Relaxed surfaces of Cu3Mg2Si (P4132)

Miller indices refer to the conventional cell with roughly a = 6.9 Å. A slab's termination, or an adsorbate's site, needn't be the most stable one. Unless it was free, the lattice is the bulk crystal's, which may come from another functional.

A (100) slab (24 Cu, 16 Mg and 8 Si atoms), relaxed in RPBE:
48
Lattice="7.0964 0 0 0 7.0964 0 0 0 28.4308" pbc="T T F"
Mg 1.809 1.748 7.33
Cu 6.33 2.566 8
Si 0.943 4.355 7.999
Cu 4.428 0.988 8.106
Cu 2.483 6.164 8.147
Mg 3.671 3.639 8.739
Mg 6.955 6.99 8.659
Cu 6.213 4.5 9.667
Si 4.434 6.21 9.704
Cu 2.679 0.876 9.883
Cu 0.977 2.765 9.886
Mg 5.39 1.811 10.574
Mg 1.686 5.373 10.677
Cu 4.378 4.438 11.457
Cu 6.13 6.278 11.535
Cu 0.863 0.948 11.625
Si 2.694 2.648 11.577
Mg 7.04 3.588 12.403
Mg 3.508 7.043 12.462
Si 6.194 0.874 13.333
Cu 4.44 2.594 13.269
Cu 2.596 4.38 13.299
Cu 0.818 6.203 13.382
Mg 5.269 5.273 14.171
Mg 1.827 1.725 14.259
Cu 6.278 2.654 15.049
Cu 4.5 0.832 15.132
Si 0.902 4.423 15.097
Cu 2.656 6.142 15.162
Mg 0.057 0.039 16.028
Mg 3.589 3.495 15.969
Cu 6.234 4.497 16.806
Cu 0.967 2.73 16.896
Si 4.402 6.196 16.854
Cu 2.718 0.89 16.974
Mg 5.41 1.825 17.754
Mg 1.706 5.359 17.857
Cu 4.418 4.424 18.548
Cu 6.12 6.313 18.544
Si 2.662 2.662 18.726
Cu 0.883 0.952 18.764
Mg 3.425 0.091 19.692
Mg 0.141 3.442 19.772
Cu 4.614 2.616 20.284
Cu 2.668 4.537 20.325
Si 6.153 0.807 20.432
Cu 0.767 6.114 20.431
Mg 5.288 5.296 21.1

A (100) slab with H added as an adsorbate (24 Cu, 1 H, 16 Mg and 8 Si atoms), relaxed in RPBE with the first 25 atoms held:
49
Lattice="7.0964 0 0 0 7.0964 0 0 0 28.4308" pbc="T T F"
Mg 1.809 1.748 6.08
Cu 6.33 2.566 6.75
Si 0.943 4.355 6.749
Cu 4.428 0.988 6.856
Cu 2.483 6.164 6.897
Mg 6.955 6.99 7.409
Mg 3.671 3.639 7.489
Cu 6.213 4.5 8.417
Si 4.434 6.21 8.454
Cu 2.679 0.876 8.633
Cu 0.977 2.765 8.636
Mg 5.39 1.811 9.324
Mg 1.686 5.373 9.427
Cu 4.378 4.438 10.207
Si 2.694 2.648 10.327
Cu 6.13 6.278 10.285
Cu 0.863 0.948 10.375
Mg 7.04 3.588 11.153
Mg 3.508 7.043 11.212
Cu 4.44 2.594 12.019
Cu 2.596 4.38 12.049
Si 6.194 0.874 12.083
Cu 0.818 6.203 12.132
Mg 5.269 5.273 12.921
Mg 1.827 1.725 13.009
Cu 6.277 2.654 13.808
Si 0.899 4.411 13.847
Cu 4.503 0.827 13.868
Cu 2.657 6.134 13.928
Mg 3.594 3.493 14.731
Mg 0.055 0.042 14.781
Cu 6.232 4.489 15.578
Si 4.423 6.206 15.611
Cu 2.727 0.899 15.711
Cu 0.963 2.711 15.652
Mg 5.4 1.809 16.505
Mg 1.732 5.37 16.579
Cu 4.394 4.444 17.335
Cu 6.139 6.303 17.308
Cu 0.898 0.928 17.538
Si 2.678 2.66 17.464
Mg 3.445 0.097 18.399
Mg 0.102 3.438 18.431
Cu 4.614 2.621 19.062
Cu 2.653 4.516 19.109
Si 6.151 0.804 19.2
Cu 0.746 6.132 19.226
Mg 5.23 5.312 19.868
H 1.199 4.716 19.979

A (100) slab with H added as an adsorbate (24 Cu, 1 H, 16 Mg and 8 Si atoms), relaxed in RPBE with the first 25 atoms held:
49
Lattice="7.0964 0 0 0 7.0964 0 0 0 28.4308" pbc="T T F"
Mg 1.809 1.748 6.08
Cu 6.33 2.566 6.75
Si 0.943 4.355 6.749
Cu 4.428 0.988 6.856
Cu 2.483 6.164 6.897
Mg 6.955 6.99 7.409
Mg 3.671 3.639 7.489
Cu 6.213 4.5 8.417
Si 4.434 6.21 8.454
Cu 2.679 0.876 8.633
Cu 0.977 2.765 8.636
Mg 5.39 1.811 9.324
Mg 1.686 5.373 9.427
Cu 4.378 4.438 10.207
Si 2.694 2.648 10.327
Cu 6.13 6.278 10.285
Cu 0.863 0.948 10.375
Mg 7.04 3.588 11.153
Mg 3.508 7.043 11.212
Cu 4.44 2.594 12.019
Cu 2.596 4.38 12.049
Si 6.194 0.874 12.083
Cu 0.818 6.203 12.132
Mg 5.269 5.273 12.921
Mg 1.827 1.725 13.009
Cu 6.285 2.648 13.81
Si 0.906 4.413 13.84
Cu 4.509 0.828 13.888
Cu 2.654 6.145 13.912
Mg 3.585 3.487 14.72
Mg 0.057 0.034 14.812
Cu 6.26 4.513 15.552
Si 4.41 6.193 15.594
Cu 2.723 0.875 15.743
Cu 0.965 2.73 15.668
Mg 5.397 1.824 16.564
Mg 1.733 5.346 16.658
Cu 4.404 4.402 17.233
Cu 6.092 6.285 17.353
Cu 0.869 0.939 17.522
Si 2.671 2.659 17.477
Mg 3.422 0.084 18.459
Mg 0.155 3.434 18.525
Si 6.152 0.804 19.214
Cu 4.58 2.641 19.175
Cu 2.723 4.475 19.2
Cu 0.792 6.084 19.202
Mg 5.313 5.287 19.873
H 3.914 3.816 20.315

A (100) slab with H added as an adsorbate (24 Cu, 1 H, 16 Mg and 8 Si atoms), relaxed in RPBE with the first 25 atoms held:
49
Lattice="7.0964 0 0 0 7.0964 0 0 0 28.4308" pbc="T T F"
Mg 1.809 1.748 6.08
Cu 6.33 2.566 6.75
Si 0.943 4.355 6.749
Cu 4.428 0.988 6.856
Cu 2.483 6.164 6.897
Mg 6.955 6.99 7.409
Mg 3.671 3.639 7.489
Cu 6.213 4.5 8.417
Si 4.434 6.21 8.454
Cu 2.679 0.876 8.633
Cu 0.977 2.765 8.636
Mg 5.39 1.811 9.324
Mg 1.686 5.373 9.427
Cu 4.378 4.438 10.207
Si 2.694 2.648 10.327
Cu 6.13 6.278 10.285
Cu 0.863 0.948 10.375
Mg 7.04 3.588 11.153
Mg 3.508 7.043 11.212
Cu 4.44 2.594 12.019
Cu 2.596 4.38 12.049
Si 6.194 0.874 12.083
Cu 0.818 6.203 12.132
Mg 5.269 5.273 12.921
Mg 1.827 1.725 13.009
Cu 6.287 2.646 13.805
Si 0.902 4.414 13.846
Cu 4.504 0.83 13.887
Cu 2.654 6.138 13.911
Mg 3.582 3.494 14.732
Mg 0.058 0.025 14.799
Cu 6.249 4.503 15.557
Si 4.401 6.19 15.592
Cu 2.713 0.884 15.734
Cu 0.968 2.737 15.68
Mg 5.424 1.816 16.499
Mg 1.722 5.346 16.663
Cu 4.405 4.404 17.268
Cu 6.074 6.287 17.344
Cu 0.875 0.94 17.535
Si 2.648 2.687 17.516
Mg 3.43 0.079 18.392
Mg 0.118 3.444 18.52
Cu 4.608 2.549 18.995
Si 6.145 0.773 19.213
Cu 2.72 4.508 19.213
Cu 0.746 6.081 19.185
Mg 5.277 5.264 19.918
H 3.485 4.926 20.594

A (100) slab with H added as an adsorbate (24 Cu, 1 H, 16 Mg and 8 Si atoms), relaxed in RPBE with the first 25 atoms held:
49
Lattice="7.0964 0 0 0 7.0964 0 0 0 28.4308" pbc="T T F"
Mg 1.809 1.748 6.08
Cu 6.33 2.566 6.75
Si 0.943 4.355 6.749
Cu 4.428 0.988 6.856
Cu 2.483 6.164 6.897
Mg 6.955 6.99 7.409
Mg 3.671 3.639 7.489
Cu 6.213 4.5 8.417
Si 4.434 6.21 8.454
Cu 2.679 0.876 8.633
Cu 0.977 2.765 8.636
Mg 5.39 1.811 9.324
Mg 1.686 5.373 9.427
Cu 4.378 4.438 10.207
Si 2.694 2.648 10.327
Cu 6.13 6.278 10.285
Cu 0.863 0.948 10.375
Mg 7.04 3.588 11.153
Mg 3.508 7.043 11.212
Cu 4.44 2.594 12.019
Cu 2.596 4.38 12.049
Si 6.194 0.874 12.083
Cu 0.818 6.203 12.132
Mg 5.269 5.273 12.921
Mg 1.827 1.725 13.009
Cu 6.286 2.648 13.803
Cu 4.497 0.834 13.89
Si 0.904 4.415 13.851
Cu 2.658 6.135 13.909
Mg 3.583 3.491 14.726
Mg 0.053 0.038 14.792
Cu 6.25 4.504 15.554
Si 4.395 6.192 15.596
Cu 2.71 0.881 15.738
Cu 0.97 2.736 15.679
Mg 5.42 1.819 16.498
Mg 1.713 5.362 16.632
Cu 4.414 4.389 17.252
Cu 6.061 6.308 17.325
Cu 0.886 0.946 17.538
Si 2.652 2.695 17.521
Mg 3.42 0.091 18.463
Mg 0.11 3.451 18.496
Cu 4.609 2.578 19.013
Cu 2.693 4.544 19.141
Si 6.143 0.794 19.199
Cu 0.701 6.083 19.166
Mg 5.282 5.261 19.883
H 3.34 5.595 20.218
